Relaxed structures from a DFT study of randomly placed Si vacancies in CaSi2 (R-3m); 6.1 per 100 lattice sites, or 9% of the Si sites

They can include metastable forms, forms that only their symmetry keeps from distorting, and reference structures, such as a clean host or a free molecule. Many lattices were held, and may come from another functional. Learned potentials proposed many of the starting structures, and made any amorphous part.

A periodic cell (66 Ca and 120 Si atoms), relaxed in PBEsol with the lattice free:
186
Lattice="7.7866 -8.9303 9.7073 9.6488 -7.8866 -9.7072 11.4754 13.2995 0.0718" pbc="T T T"
Si 17.399 1.115 -9.093
Ca 9.655 -8.069 -7.481
Ca 11.551 -4.656 -7.527
Ca 17.073 -1.351 -7.498
Ca 15.432 -4.562 -7.426
Ca 13.402 -1.242 -7.42
Ca 15.315 2.147 -7.373
Ca 19.096 1.251 -6.027
Si 11.592 -6.845 -5.369
Si 9.7 -3.55 -5.364
Si 11.381 -0.105 -5.366
Si 13.599 -10.147 -5.312
Si 15.446 -6.766 -5.308
Si 13.5 -3.464 -5.332
Si 17.343 -3.388 -5.299
Si 15.272 -0.11 -5.305
Si 13.267 3.238 -5.286
Si 19.237 6.384 -5.317
Si 15.359 6.643 -5.282
Si 23.114 -0.176 -5.213
Si 17.096 3.257 -5.241
Si 21.175 3.079 -5.101
Si 7.787 -4.679 -4.483
Si 17.32 -1.095 -4.474
Si 11.24 2.128 -4.473
Si 9.697 -7.976 -4.382
Si 13.536 -7.922 -4.395
Si 11.625 -4.628 -4.405
Si 15.44 -4.538 -4.351
Si 9.464 -1.35 -4.374
Si 13.336 -1.236 -4.387
Si 21.061 -1.151 -4.402
Si 17.366 -7.881 -4.337
Si 19.256 -4.518 -4.346
Si 23.16 2.05 -4.275
Si 15.202 2.118 -4.347
Si 13.398 5.501 -4.346
Si 17.23 5.452 -4.329
Si 15.391 8.912 -4.349
Ca 5.951 -3.315 -2.462
Ca 7.743 -6.759 -2.358
Ca 13.558 -10.168 -2.255
Ca 11.612 -6.785 -2.317
Ca 9.716 -3.455 -2.311
Ca 13.514 -3.411 -2.254
Ca 11.51 -0.064 -2.295
Ca 19.175 -0.065 -2.289
Ca 17.208 3.239 -2.269
Ca 9.608 3.382 -2.331
Ca 15.484 -13.549 -2.187
Ca 17.41 -10.194 -2.22
Ca 15.449 -6.785 -2.249
Ca 19.273 -6.765 -2.21
Ca 21.165 -3.457 -2.191
Ca 17.337 -3.409 -2.204
Ca 23.071 -0.219 -2.204
Ca 15.374 -0.111 -2.242
Ca 7.804 -0.049 -2.19
Ca 13.395 3.252 -2.244
Ca 11.485 6.645 -2.244
Ca 15.327 6.635 -2.238
Ca 13.4 10.035 -2.244
Ca 24.972 -3.469 -2.121
Ca 21.264 3.168 -2.113
Si 5.828 -5.52 -0.453
Si 3.986 -2.177 -0.537
Si 9.678 -5.662 -0.381
Si 7.813 -2.29 -0.368
Si 5.754 1.078 -0.409
Si 13.459 -12.423 -0.298
Si 15.446 -9.038 -0.296
Si 11.718 -8.919 -0.281
Si 13.52 -5.669 -0.305
Si 11.641 -2.295 -0.291
Si 2.062 1.081 -0.311
Si 9.702 1.173 -0.31
Si 11.512 4.381 -0.269
Si 15.402 4.366 -0.291
Si 19.232 4.381 -0.316
Si 7.649 4.493 -0.288
Si 9.571 7.799 -0.28
Si 13.367 7.817 -0.277
Si 17.435 -12.435 -0.213
Si 23.27 -9.054 -0.207
Si 19.167 -9.018 -0.163
Si 17.361 -5.7 -0.233
Si 21.148 -5.706 -0.193
Si 15.406 -2.302 -0.194
Si 17.22 1.066 -0.24
Si 25.294 -5.56 -0.06
Si 21.13 0.762 -0.121
Si 11.352 11.193 -0.118
Si 22.842 -2.291 0.017
Si 17.342 -14.803 0.063
Si 19.504 -11.353 0.149
Si 25.085 -1.448 0.146
Si 17.529 -1.265 0.095
Si 11.851 2.052 0.141
Si 3.913 2.436 0.146
Si 5.478 5.426 0.144
Si 23.169 -4.622 0.199
Si 19.259 -4.351 0.189
Si 1.99 -1.195 0.235
Si 13.508 -0.935 0.178
Si 15.117 2.066 0.167
Si 15.429 -11.329 0.334
Si 21.237 -7.977 0.334
Si 19.242 2.117 0.29
Si 7.694 2.205 0.334
Si 9.725 -7.861 0.443
Si 7.779 -4.503 0.403
Si 11.578 -4.546 0.444
Si 5.897 -1.146 0.358
Si 9.705 -1.108 0.369
Si 23.019 2.106 0.39
Si 13.479 5.547 0.35
Si 9.609 5.566 0.448
Si 17.312 5.558 0.401
Si 15.371 8.904 0.395
Si 15.439 -4.575 0.504
Si 11.417 8.952 0.615
Si 17.213 -7.867 0.731
Si 13.646 -7.828 0.664
Ca 15.52 -13.64 2.162
Ca 17.449 -10.353 2.24
Ca 19.356 -6.754 2.241
Ca 23.149 -0.181 2.242
Ca 15.481 -0.055 2.244
Ca 3.901 0.035 2.19
Ca 13.496 -10.209 2.271
Ca 7.779 -6.707 2.338
Ca 21.221 -3.499 2.286
Ca 25.004 -3.55 2.295
Ca 5.85 -3.359 2.327
Ca 17.365 -3.37 2.306
Ca 9.683 -3.32 2.348
Ca 13.522 -3.295 2.31
Ca 19.259 -0.079 2.263
Ca 7.761 0 2.322
Ca 11.613 0.007 2.326
Ca 21.071 3.158 2.312
Ca 9.696 3.28 2.269
Ca 13.475 3.328 2.329
Ca 17.252 3.251 2.251
Ca 11.634 6.572 2.33
Ca 15.388 6.651 2.373
Ca 13.427 9.971 2.424
Ca 11.675 -6.707 2.506
Ca 15.937 -7.348 3.859
Si 13.77 -12.376 4.246
Si 5.869 -5.59 4.421
Si 9.662 -5.516 4.424
Si 19.276 -2.283 4.404
Si 7.749 -2.206 4.424
Si 11.599 -2.188 4.446
Si 15.476 -2.175 4.416
Si 21.234 1.037 4.389
Si 9.654 1.127 4.436
Si 13.509 1.126 4.445
Si 17.384 1.106 4.423
Si 19.253 4.37 4.43
Si 13.67 -5.516 4.528
Si 15.387 4.406 4.455
Si 11.544 4.47 4.451
Si 14.738 -10.122 4.942
Si 9.734 -10.028 5.209
Si 17.346 -3.371 5.313
Si 7.788 -6.713 5.365
Si 11.633 -6.361 5.429
Si 5.864 -3.372 5.379
Si 9.674 -3.312 5.378
Si 13.539 -3.284 5.352
Si 19.307 -0.051 5.355
Si 11.587 0.026 5.42
Si 15.444 0.032 5.374
Si 13.451 3.332 5.417
Si 17.319 3.325 5.402
Si 15.412 6.612 5.423
Ca 11.812 -8.869 6.993
Ca 15.441 -2.238 7.44
Ca 9.698 -5.582 7.515
Ca 13.481 -5.487 7.523
Ca 11.577 -2.224 7.549
Ca 17.369 1.093 7.5
Ca 19.361 4.341 7.509
Ca 13.552 1.11 7.573

A periodic cell (66 Ca and 120 Si atoms), relaxed in PBEsol with the lattice free:
186
Lattice="7.7939 -8.9405 9.731 -13.6073 -9.9736 0.0496 7.7897 -11.0499 -9.6162" pbc="T T T"
Si 5.869 -12.229 -9.186
Ca -0.106 -17.586 -7.376
Ca 1.919 -14.285 -7.36
Ca -3.856 -17.674 -7.319
Ca 7.791 -11.052 -7.294
Ca 3.899 -11.004 -7.325
Ca 5.892 -14.461 -7.23
Ca -1.84 -20.969 -6.971
Ca 3.316 -17.419 -6.292
Si 0.442 -19.514 -5.295
Si -0.019 -13.438 -5.276
Si -3.951 -13.268 -5.306
Si 1.919 -9.904 -5.254
Si -3.96 -19.875 -5.173
Si -5.788 -16.597 -5.248
Si -1.966 -16.581 -5.207
Si 7.863 -13.289 -5.213
Si 5.809 -9.971 -5.23
Si 3.993 -6.666 -5.247
Si -1.878 -23.34 -5.137
Si 4.009 -19.976 -5.068
Si 5.944 -16.629 -5.123
Si 1.494 -15.299 -4.58
Si -3.862 -11.077 -4.36
Si -7.683 -17.722 -4.269
Si 0.092 -17.387 -4.257
Si -5.855 -14.388 -4.323
Si 5.993 -14.433 -4.267
Si 9.79 -14.393 -4.265
Si -2.026 -14.349 -4.333
Si 0.05 -11.155 -4.321
Si 3.836 -11.008 -4.329
Si 7.769 -11.048 -4.294
Si 2.012 -7.622 -4.279
Si 0.04 -24.431 -4.219
Si 2.03 -20.979 -4.234
Si 7.819 -17.777 -4.205
Si -3.884 -17.682 -4.239
Ca 3.838 -13.4 -2.467
Ca 0.042 -13.418 -2.294
Ca -1.965 -10.001 -2.312
Ca -3.965 -19.899 -2.167
Ca 0.074 -19.851 -2.236
Ca -5.848 -16.586 -2.162
Ca -7.762 -13.288 -2.202
Ca -3.942 -13.309 -2.236
Ca 7.794 -13.314 -2.194
Ca -5.831 -10.014 -2.25
Ca 1.955 -9.967 -2.201
Ca 5.823 -9.988 -2.198
Ca 0.089 -6.719 -2.204
Ca 3.971 -6.642 -2.185
Ca 2.084 -3.426 -2.241
Ca 0.048 -26.662 -2.142
Ca -1.841 -23.276 -2.112
Ca 1.977 -23.255 -2.136
Ca 5.823 -23.309 -2.079
Ca 7.813 -20.054 -2.062
Ca 3.965 -19.968 -2.086
Ca -1.947 -16.555 -2.145
Ca 5.886 -16.625 -2.138
Ca 9.715 -16.624 -2.148
Ca 1.94 -16.722 -2.01
Si -1.964 -5.413 -0.559
Si -0.024 -2.296 -0.468
Si -1.93 -12.203 -0.354
Si -1.92 -18.869 -0.305
Si 11.716 -15.555 -0.303
Si 1.934 -12.295 -0.329
Si 5.808 -12.322 -0.266
Si -9.723 -12.192 -0.268
Si -0.09 -8.85 -0.305
Si -7.743 -8.846 -0.298
Si -3.895 -8.827 -0.344
Si 1.951 -25.507 -0.213
Si -3.883 -22.16 -0.247
Si 9.767 -18.862 -0.222
Si 13.623 -18.922 -0.231
Si -5.886 -18.806 -0.202
Si -3.944 -15.484 -0.189
Si 0.034 -15.467 -0.167
Si 7.731 -15.488 -0.184
Si -5.823 -12.24 -0.22
Si 3.946 -8.877 -0.23
Si 1.999 -5.524 -0.248
Si 0.242 -22.007 -0.095
Si 6.037 -25.476 -0.009
Si 7.872 -22.481 0.035
Si 3.779 -22.097 0.025
Si 2.034 -19.018 0.008
Si 5.817 -18.84 -0.042
Si -6.098 -5.361 -0.011
Si 3.94 -17.399 0.14
Si 5.947 -21.149 0.214
Si -7.78 -17.422 0.241
Si -6.105 -14.565 0.222
Si 2.231 -14.588 0.194
Si -9.458 -14.534 0.2
Si 3.965 -24.44 0.342
Si 5.537 -14.652 0.293
Si 0.012 -24.332 0.411
Si 9.802 -21.129 0.385
Si 0.054 -17.751 0.389
Si -1.955 -14.412 0.438
Si 9.765 -14.444 0.401
Si -11.692 -11.112 0.436
Si -3.862 -11.061 0.383
Si 0.009 -11.092 0.403
Si 3.865 -11.147 0.389
Si 7.746 -11.085 0.395
Si -9.763 -7.803 0.351
Si 1.923 -7.793 0.382
Si -2.024 -7.607 0.449
Si -0.014 -4.484 0.39
Si 1.993 -27.764 0.488
Si -1.892 -21.105 0.472
Si -3.863 -17.767 0.489
Si 11.698 -17.752 0.508
Si 7.811 -17.733 0.544
Si -7.772 -11.068 0.467
Si -5.78 -7.663 0.481
Si -3.9 -4.604 0.563
Ca 3.96 -19.911 2.248
Ca 7.722 -13.348 2.202
Ca 5.799 -9.822 2.208
Ca 2.002 -23.31 2.317
Ca 5.821 -23.294 2.324
Ca 0.179 -20.036 2.287
Ca 1.969 -16.69 2.346
Ca 0.088 -13.366 2.289
Ca -3.983 -13.335 2.29
Ca 1.933 -10.006 2.349
Ca -5.736 -9.939 2.349
Ca 3.873 -6.644 2.304
Ca 2.046 -3.403 2.258
Ca 0.069 -26.608 2.416
Ca -1.886 -23.33 2.389
Ca 7.826 -20.082 2.356
Ca -5.8 -16.651 2.364
Ca -1.898 -16.614 2.387
Ca -7.773 -13.329 2.365
Ca 3.861 -13.347 2.408
Ca -1.954 -9.924 2.357
Ca -0.009 -6.692 2.375
Ca -3.875 -20.089 2.475
Ca 9.76 -16.571 2.462
Ca 5.977 -16.569 2.761
Si 0.042 -22.226 4.425
Si 5.918 -19.071 4.433
Si -5.871 -18.938 4.434
Si 1.992 -18.935 4.439
Si 9.648 -12.603 4.413
Si -1.943 -12.26 4.397
Si -5.875 -12.17 4.448
Si 1.903 -12.225 4.437
Si 3.829 -8.864 4.392
Si 1.949 -5.575 4.446
Si -7.726 -15.617 4.469
Si 0.004 -15.558 4.451
Si 3.787 -15.596 4.518
Si -3.879 -15.504 4.453
Si 0.012 -8.936 4.462
Si 8.284 -14.723 4.73
Si 5.755 -9.997 5.19
Si -1.864 -23.345 5.403
Si 0.094 -20.042 5.351
Si -5.754 -16.71 5.402
Si 1.899 -16.719 5.396
Si -1.949 -16.564 5.383
Si 3.735 -13.409 5.379
Si -3.913 -13.268 5.367
Si -0.018 -13.339 5.378
Si -1.883 -10.072 5.411
Si 1.944 -10.01 5.377
Si 3.894 -6.673 5.371
Si -4.269 -20.416 5.46
Ca 6.405 -12.583 6.327
Ca -2.017 -18.981 7.163
Ca -5.922 -18.97 7.438
Ca 3.921 -9.016 7.432
Ca 0.003 -15.564 7.504
Ca -3.809 -15.529 7.509
Ca 1.967 -12.251 7.487
Ca 3.68 -15.466 7.563
Si -3.883 -17.871 9.308
Si 3.986 -11.306 9.369

A periodic cell (66 Ca and 120 Si atoms), relaxed in PBEsol with the lattice free:
186
Lattice="-7.7734 -8.9446 9.6682 13.4503 1.2133 9.6364 -7.6775 11.1683 9.7311" pbc="T T T"
Ca 0.04 0.076 2.28
Si -0.112 -2.058 4.315
Si -1.874 1.276 4.41
Si 1.959 1.268 4.359
Si -2.595 -2.286 4.893
Si 0.095 0.139 5.29
Si -3.65 -0.022 5.376
Si -1.864 3.455 5.363
Ca -0.083 -2.093 7.333
Ca -3.912 4.508 7.333
Ca 3.729 -2.199 7.432
Ca -1.875 1.193 7.432
Ca 1.943 1.206 7.422
Ca -5.713 7.821 7.413
Ca -5.752 1.093 7.465
Ca 9.622 1.197 7.452
Ca 5.859 1.25 7.455
Ca 0.049 4.456 7.476
Ca -3.883 -2.028 7.594
Si -3.801 -4.527 9.084
Si -0.112 -4.443 9.105
Si -5.802 -7.763 9.246
Si 5.765 -1.068 9.322
Si -1.937 5.644 9.303
Si -3.796 2.244 9.436
Si 3.891 2.265 9.414
Si 1.985 5.673 9.395
Si -3.81 9.007 9.357
Si 1.611 -0.942 9.498
Si 7.73 2.251 9.508
Si -5.967 5.762 9.548
Si -5.994 -1 9.58
Si -1.636 -0.917 9.582
Si 0.03 1.98 9.565
Si -7.594 8.615 9.605
Si -7.656 2.095 9.659
Si -5.709 -3.341 9.849
Si -5.734 3.437 9.812
Si 5.793 3.598 9.836
Si -1.98 -3.255 9.901
Si 1.831 -3.289 9.905
Si -3.823 -0.056 9.893
Si 3.754 -0.025 9.937
Si -7.744 -6.657 9.993
Si -3.879 -6.68 10.041
Si -1.825 3.393 9.986
Si 1.891 3.388 9.957
Si -3.874 6.741 9.995
Si -5.775 10.108 10.038
Si -0.002 6.744 10.056
Si 7.714 -0.025 10.163
Ca -7.771 -2.256 11.816
Ca -7.626 4.397 11.831
Ca -5.814 -5.502 11.94
Ca 1.855 -5.537 11.923
Ca -3.874 -2.17 11.926
Ca -0.045 -2.177 11.931
Ca -5.756 1.13 11.863
Ca -1.917 1.146 11.932
Ca 1.895 1.143 11.943
Ca 5.719 1.183 11.92
Ca 9.737 1.252 11.931
Ca -3.83 4.517 11.922
Ca -1.972 -5.486 11.955
Ca 3.764 -2.192 11.951
Ca 0.026 4.478 12.007
Ca 3.835 4.49 11.955
Ca 7.663 4.479 11.963
Ca -9.478 7.775 11.963
Ca 2.003 7.808 11.95
Ca -5.782 7.86 11.975
Ca -1.937 7.859 12.008
Ca -3.824 11.202 12.184
Ca 7.798 -2.239 12.334
Si -7.751 -4.416 14.046
Si -3.879 -4.391 14.04
Si 3.718 -4.42 14.031
Si -9.665 -1.134 13.988
Si -5.811 -1.088 14.001
Si -7.693 2.234 13.965
Si 7.722 2.182 14.039
Si -3.854 2.279 14.028
Si -5.78 5.602 14.018
Si -1.941 -7.714 14.071
Si -0.061 -4.387 14.051
Si -1.958 -1.064 14.063
Si 1.855 -1.061 14.079
Si 5.71 -1.095 14.115
Si -0.002 2.259 14.094
Si 3.835 2.299 14.076
Si -1.873 5.607 14.104
Si 1.911 5.63 14.096
Si 5.77 5.579 14.06
Si -3.912 8.869 14.11
Si 3.867 8.942 14.075
Si -0.014 8.981 14.118
Si -7.722 4.473 14.82
Si -11.577 -2.232 14.939
Si -9.631 1.098 14.899
Si -5.796 -5.514 15.001
Si -1.965 -5.51 15.005
Si 1.822 -5.546 15.007
Si -7.731 -2.198 14.968
Si -3.883 -2.179 14.995
Si -0.053 -2.179 15.034
Si 3.763 -2.191 15.002
Si -5.781 1.137 14.962
Si 5.75 1.142 15.006
Si -1.945 1.151 15.033
Si 1.923 1.157 15.043
Si -11.68 4.318 14.951
Si 7.631 4.399 15.013
Si -3.832 4.515 14.996
Si 3.823 4.526 15.03
Si -5.891 7.825 15.021
Si 5.8 7.816 15.013
Si 1.924 7.85 15.05
Si 0.042 4.475 15.086
Si -1.957 7.838 15.072
Si 0.021 11.213 15.093
Ca -9.723 6.058 16.243
Ca 7.547 -4.347 16.881
Ca -9.684 -1.088 17.012
Ca -11.584 2.228 17.017
Ca -7.754 2.296 16.969
Ca -5.802 5.594 17.029
Ca -3.876 -4.41 17.129
Ca 3.722 -4.381 17.116
Ca -5.821 -1.097 17.053
Ca 5.58 -0.967 17.149
Ca -3.841 2.271 17.138
Ca -0.059 -4.418 17.197
Ca -1.948 -1.117 17.177
Ca 1.844 -1.027 17.201
Ca -0.067 2.231 17.17
Ca 3.814 2.32 17.197
Ca -1.913 5.612 17.161
Ca 5.746 5.58 17.166
Ca 1.992 5.697 17.246
Ca 0.027 8.911 17.207
Ca 3.896 8.97 17.159
Si -9.67 3.455 18.836
Si 5.658 -3.175 19.016
Si -7.785 0.048 18.959
Si -5.866 3.39 18.975
Si 3.723 -6.596 19.08
Si -3.974 -0.053 19.089
Si -3.868 6.735 19.063
Si 1.998 10.123 19.133
Si -0.081 -0.028 19.305
Si 3.809 0.112 19.252
Si -1.801 3.479 19.254
Si -0.001 6.565 19.284
Si 0.083 -2.339 19.444
Si 1.803 1.369 19.367
Si 3.776 4.551 19.405
Si 4.05 6.915 19.402
Si 1.834 -5.249 19.543
Si -3.657 -2.36 19.494
Si 3.478 -2.269 19.491
Si -2.056 1.174 19.558
Si -5.868 1.162 19.747
Si -7.773 4.531 19.725
Si -3.898 4.463 19.681
Si 1.901 7.867 19.732
Si 3.998 11.238 19.667
Si -9.675 1.232 19.758
Si -1.889 7.866 19.799
Ca 1.85 -0.898 21.494
Ca 3.832 2.302 21.456
Ca 3.801 -4.332 21.604
Ca -1.95 -1.126 21.57
Ca -0.111 2.284 21.56
Ca -2.024 5.579 21.615
Ca 1.923 5.597 21.568
Ca -7.752 2.298 21.722
Ca -3.906 2.262 21.668
Si 1.856 3.36 23.613
Si -0.149 6.416 23.63
Si -0.084 0.036 23.676
Si -5.817 3.377 23.792
Si -2.017 3.375 23.751
Si -0.065 2.275 24.628
Si -3.906 2.217 24.731
Si -2.094 5.579 24.716
Ca -2.001 3.33 26.846
